Relaxed surfaces of Cu2Al2SeS3 (C2)

Miller indices refer to the conventional cell with roughly a = 11.9 Å, b = 5.4 Å, c = 5.4 Å, beta = 116.5°. A slab's termination, or an adsorbate's site, needn't be the most stable one. Unless it was free, the lattice is the bulk crystal's, which may come from another functional.

A (301) slab (18 Al, 18 Cu, 27 S and 9 Se atoms), relaxed in r2SCAN:
72
Lattice="5.3608 0 0 0 23.8894 0 0 0 24.8006" pbc="T T F"
S 4.062 7.205 7.316
Se 4.936 18.16 7.252
S 1.518 1.054 7.354
S 1.222 13.843 7.628
Cu 0.105 2.537 7.995
Al 0.278 15.875 8.068
S 1.356 21.358 8.515
Al 3.177 5.86 8.642
Se 1.324 9.828 8.644
Cu 3.092 17.648 8.617
Cu 0.414 11.99 8.709
Al 0.659 23.471 8.715
S 3.939 3.7 8.975
S 3.766 15.517 9.143
Cu 5.048 7.967 9.162
Al 0.093 19.61 9.203
Cu 2.363 1.881 9.316
Al 2.533 13.632 9.469
S 1.328 6.054 9.927
Se 4.071 0.039 9.976
S 3.957 12.057 10.143
S 1.452 17.985 10.076
Cu 2.462 22.079 10.408
Al 2.589 10.241 10.529
Al 0.136 4.226 10.586
Cu 0.025 16.259 10.588
S 4.053 20.32 10.915
S 3.994 8.534 11.153
S 1.337 2.427 11.289
Se 1.285 14.351 11.378
Cu 2.649 6.736 11.675
Al 2.835 18.625 11.77
Al 5.342 0.691 11.924
Cu 5.201 12.479 12.039
S 1.373 22.829 12.332
Se 4.086 4.878 12.4
S 4.077 16.822 12.4
S 1.373 10.816 12.469
Cu 5.201 21.166 12.762
Al 5.342 9.064 12.876
Al 2.835 15.02 13.031
Cu 2.649 3.019 13.126
Se 1.285 19.293 13.423
S 1.337 7.328 13.512
S 3.994 1.221 13.647
S 4.053 13.325 13.886
Al 0.136 5.53 14.214
Cu 0.025 17.386 14.213
Al 2.589 23.404 14.271
Cu 2.462 11.565 14.392
S 1.452 15.659 14.725
S 3.957 21.587 14.658
Se 4.071 9.716 14.824
S 1.328 3.701 14.873
Al 2.533 20.012 15.332
Cu 2.363 7.874 15.485
Cu 5.048 1.788 15.639
Al 0.093 14.034 15.597
S 3.766 18.127 15.658
S 3.939 6.055 15.825
Al 0.659 10.173 16.086
Cu 0.414 21.654 16.091
Al 3.177 3.895 16.159
Cu 3.092 15.996 16.183
Se 1.324 23.817 16.156
S 1.356 12.287 16.286
Al 0.278 17.77 16.733
Cu 0.105 7.218 16.805
S 1.222 19.802 17.172
S 1.518 8.701 17.447
S 4.062 2.55 17.485
Se 4.936 15.484 17.548

A (30-1) slab (12 Al, 12 Cu, 18 S and 6 Se atoms), relaxed in r2SCAN:
48
Lattice="5.3608 0 0 0 15.1341 0 0 0 23.7559" pbc="T T F"
S 4.118 1.807 6.846
Se 4.179 5.577 6.859
S 4.005 13.26 7.027
S 4.091 9.292 7.236
Cu 4.908 11.344 7.605
Al 4.999 3.535 7.738
Cu 5.096 15.096 7.686
Al 5.064 7.45 7.95
Cu 3.008 1.856 8.813
Al 2.92 13.293 8.916
Cu 2.922 5.556 8.957
S 1.441 3.71 9.08
S 1.607 7.483 9.069
Al 2.804 9.48 9.069
Se 1.439 11.373 9.051
S 1.522 15.126 9.08
Cu 0.042 7.517 10.731
S 4.203 5.531 10.906
S 4.098 9.396 10.94
S 4.117 13.232 10.903
Al 0.179 14.995 10.894
Se 4.138 1.833 10.98
Al 0.226 3.713 10.993
Cu 0.031 11.311 11.031
Cu 2.711 13.139 12.725
S 1.523 3.785 12.85
Al 2.906 5.603 12.763
Se 1.458 7.483 12.775
S 1.418 15.054 12.816
Al 2.859 9.455 12.862
S 1.437 11.218 12.853
Cu 2.722 1.799 13.025
S 4.288 1.833 14.687
S 4.121 5.606 14.676
S 4.202 9.324 14.676
Se 4.119 13.077 14.705
Al 0.124 14.97 14.687
Cu 0.242 3.76 14.798
Al 0.24 11.157 14.84
Cu 0.327 7.46 14.943
Al 2.384 1.866 15.806
Al 2.319 5.781 16.018
Cu 2.416 9.354 16.07
Cu 2.228 13.106 16.15
S 1.411 0.024 16.52
S 1.325 11.19 16.728
Se 1.498 3.739 16.897
S 1.438 7.509 16.91
